Relaxed crystal structures

Pr2Ni2I (P63/mmc), relaxed in r2SCAN:
{"group": "P6_3/mmc", "cell": {"a": 4.069, "c": 17.621}, "sites": [["Pr", "4e", 0, 0, 0.1053], ["Ni", "4f", "1/3", "2/3", 0.5001], ["I", "2c", "1/3", "2/3", 0.25]]}

Pr2Ni17 (P63/mmc), relaxed in r2SCAN:
{"group": "P6_3/mmc", "cell": {"a": 8.323, "c": 8.015}, "sites": [["Pr", "2b", 0, 0, 0.25], ["Pr", "2d", "1/3", "2/3", 0.75], ["Ni", "4f", "1/3", "2/3", 0.1052], ["Ni", "6g", 0.5, 0, 0], ["Ni", "12j", 0.3289, 0.9507, 0.25], ["Ni", "12k", 0.1669, 0.3338, 0.9826]]}

NiI2 (R-3m), relaxed in r2SCAN:
{"group": "R-3m", "cell": {"a": 3.958, "c": 20.625}, "sites": [["Ni", "3a", 0, 0, 0], ["I", "6c", 0, 0, 0.2591]]}

PrNi3 (R-3m), relaxed in r2SCAN:
{"group": "R-3m", "cell": {"a": 5.025, "c": 24.669}, "sites": [["Pr", "3a", 0, 0, 0], ["Pr", "6c", 0, 0, 0.1385], ["Ni", "3b", 0, 0, 0.5], ["Ni", "6c", 0, 0, 0.3328], ["Ni", "18h", 0.4995, 0.5005, 0.0796]]}

Pr2Ni15 (R-3m), relaxed in r2SCAN:
{"group": "R-3m", "cell": {"a": 4.91, "c": 31.116}, "sites": [["Pr", "6c", 0, 0, 0.0586], ["Ni", "9e", 0.5, 0, 0], ["Ni", "6c", 0, 0, 0.2686], ["Ni", "6c", 0, 0, 0.3975], ["Ni", "18h", 0.4963, 0.5037, 0.1294], ["Ni", "6c", 0, 0, 0.1445]]}

Pr4Ni25 (R-3m), relaxed in r2SCAN:
{"group": "R-3m", "cell": {"a": 4.927, "c": 54.581}, "sites": [["Pr", "6c", 0, 0, 0.0356], ["Pr", "6c", 0, 0, 0.1048], ["Ni", "9e", 0.5, 0, 0], ["Ni", "6c", 0, 0, 0.2972], ["Ni", "6c", 0, 0, 0.3695], ["Ni", "18h", 0.5, 0.5, 0.0723], ["Ni", "6c", 0, 0, 0.2243], ["Ni", "6c", 0, 0, 0.442], ["Ni", "18h", 0.4962, 0.5038, 0.1457], ["Ni", "6c", 0, 0, 0.1538]]}

PrNi7 (C2/m), relaxed in r2SCAN:
{"group": "C2/m", "cell": {"a": 8.649, "b": 4.876, "c": 10.007, "beta": 96.23}, "sites": [["Pr", "4i", 0.0231, 0, 0.1974], ["Ni", "2b", 0, 0.5, 0], ["Ni", "4e", 0.25, 0.25, 0], ["Ni", "4i", 0.3587, 0, 0.197], ["Ni", "4i", 0.6921, 0, 0.1973], ["Ni", "4i", 0.5562, 0, 0.4007], ["Ni", "8j", 0.2956, 0.2422, 0.3934], ["Ni", "2c", 0, 0, 0.5]]}

Pr4Ni25 (P63/mmc), relaxed in r2SCAN:
{"group": "P6_3/mmc", "cell": {"a": 4.928, "c": 36.386}, "sites": [["Pr", "4f", "1/3", "2/3", 0.3034], ["Pr", "4f", "1/3", "2/3", 0.4073], ["Ni", "6h", 0.8334, 0.6668, 0.25], ["Ni", "4e", 0, 0, 0.3043], ["Ni", "4f", "1/3", "2/3", 0.6957], ["Ni", "12k", 0.8333, 0.6666, 0.3584], ["Ni", "4e", 0, 0, 0.4131], ["Ni", "4f", "1/3", "2/3", 0.5865], ["Ni", "12k", 0.8371, 0.6742, 0.4686], ["Ni", "4f", "1/3", "2/3", 0.4807]]}

Pr4Ni25 (P6/mmm), relaxed in r2SCAN:
{"group": "P6/mmm", "cell": {"a": 4.914, "c": 19.497}, "sites": [["Pr", "2e", 0, 0, 0.1899], ["Pr", "2e", 0, 0, 0.3977], ["Ni", "2c", "1/3", "2/3", 0], ["Ni", "6i", 0.5, 0, 0.097], ["Ni", "4h", "1/3", "2/3", 0.1985], ["Ni", "6i", 0.5, 0, 0.2981], ["Ni", "4h", "1/3", "2/3", 0.3992], ["Ni", "3g", 0.5, 0, 0.5]]}
